Relaxed surfaces of HfGeO4 (I41/a)

Miller indices refer to the conventional cell with roughly a = 4.9 Å, c = 10.5 Å. A slab's termination, or an adsorbate's site, needn't be the most stable one. Unless it was free, the lattice is the bulk crystal's, which may come from another functional.

A (112) slab with CO added as an adsorbate (1 C, 6 Ge, 6 Hf and 25 O atoms), relaxed in r2SCAN with the first 20 atoms held:
38
Lattice="6.281 0 0 0 6.8649 0 0 0 23.0246" pbc="T T F"
O 3.249 0.202 6.293
O 1.236 2.701 6.56
O 3.456 4.224 6.761
O 0.761 5.77 6.922
Hf 1.686 0.842 7.326
O 5.5 1.238 7.281
Ge 1.66 4.227 7.28
Hf 4.614 6.116 7.403
Ge 4.553 2.747 7.518
O 5.433 4.132 8.119
O 3.179 2.061 8.337
O 2.923 6.254 8.578
O 1.537 3.982 9.087
O 1.239 1.193 9.44
O 5.451 6.296 9.416
O 5.052 2.406 10.045
Ge 5.981 0.92 10.225
Hf 6.048 4.319 10.191
Hf 2.762 2.546 10.333
Ge 2.829 5.945 10.3
O 3.755 4.462 10.437
O 1.278 5.651 11.043
O 3.339 0.63 11.051
O 1.017 2.816 11.448
O 5.842 0.479 11.941
O 5.626 4.696 12.211
O 3.471 2.804 12.477
Hf 4.11 0.865 13.035
O 3.151 5.775 12.992
Hf 0.966 5.892 13.075
Ge 0.855 2.519 13.249
Ge 4.214 4.265 13.224
O 1.823 1.013 13.549
O 5.503 2.202 13.834
O 1.326 4.082 13.914
O 5.483 6.276 14.38
C 4.92 5.138 14.908
O 4.85 4.868 16.057

A (112) slab with CO added as an adsorbate (1 C, 6 Ge, 6 Hf and 25 O atoms), relaxed in r2SCAN with the first 20 atoms held:
38
Lattice="6.281 0 0 0 6.8649 0 0 0 23.0246" pbc="T T F"
O 3.249 0.202 6.293
O 1.236 2.701 6.56
O 3.456 4.224 6.761
O 0.761 5.77 6.922
Hf 1.686 0.842 7.326
O 5.5 1.238 7.281
Ge 1.66 4.227 7.28
Hf 4.614 6.116 7.403
Ge 4.553 2.747 7.518
O 5.433 4.132 8.119
O 3.179 2.061 8.337
O 2.923 6.254 8.578
O 1.537 3.982 9.087
O 1.239 1.193 9.44
O 5.451 6.296 9.416
O 5.052 2.406 10.045
Ge 5.981 0.92 10.225
Hf 6.048 4.319 10.191
Hf 2.762 2.546 10.333
Ge 2.829 5.945 10.3
O 3.756 4.459 10.493
O 3.345 0.57 11.118
O 1.287 5.671 11.075
O 0.995 2.896 11.425
O 5.882 0.62 11.951
O 5.633 4.805 12.183
O 3.376 2.728 12.417
Ge 4.258 4.12 12.995
Hf 4.188 0.745 13.16
Ge 0.871 2.647 13.225
Hf 0.854 6.02 13.177
O 3.316 5.631 13.255
O 1.732 1.093 13.578
O 5.373 2.666 13.761
O 1.319 4.159 13.958
O 5.588 6.617 14.24
C 3.803 1.218 15.555
O 3.782 1.364 16.668

A (112) slab (6 Ge, 6 Hf and 24 O atoms), relaxed in r2SCAN with the first 20 atoms held:
36
Lattice="6.281 0 0 0 6.8649 0 0 0 23.0246" pbc="T T F"
O 3.249 0.202 6.293
O 1.236 2.701 6.56
O 3.456 4.224 6.761
O 0.761 5.77 6.922
Hf 1.686 0.842 7.326
O 5.5 1.238 7.281
Ge 1.66 4.227 7.28
Hf 4.614 6.116 7.403
Ge 4.553 2.747 7.518
O 5.433 4.132 8.119
O 3.179 2.061 8.337
O 2.923 6.254 8.578
O 1.537 3.982 9.087
O 1.239 1.193 9.44
O 5.451 6.296 9.416
O 5.052 2.406 10.045
Ge 5.981 0.92 10.225
Hf 6.048 4.319 10.191
Hf 2.762 2.546 10.333
Ge 2.829 5.945 10.3
O 3.758 4.459 10.481
O 3.36 0.569 11.109
O 1.291 5.672 11.085
O 0.994 2.883 11.438
O 5.887 0.609 11.946
O 5.632 4.804 12.188
O 3.379 2.731 12.405
Ge 4.258 4.116 13.005
Hf 4.198 0.748 13.122
Ge 0.871 2.639 13.245
O 3.312 5.626 13.24
Hf 0.844 6.023 13.199
O 1.77 1.096 13.602
O 5.355 2.639 13.763
O 1.295 4.165 13.964
O 5.562 6.661 14.231
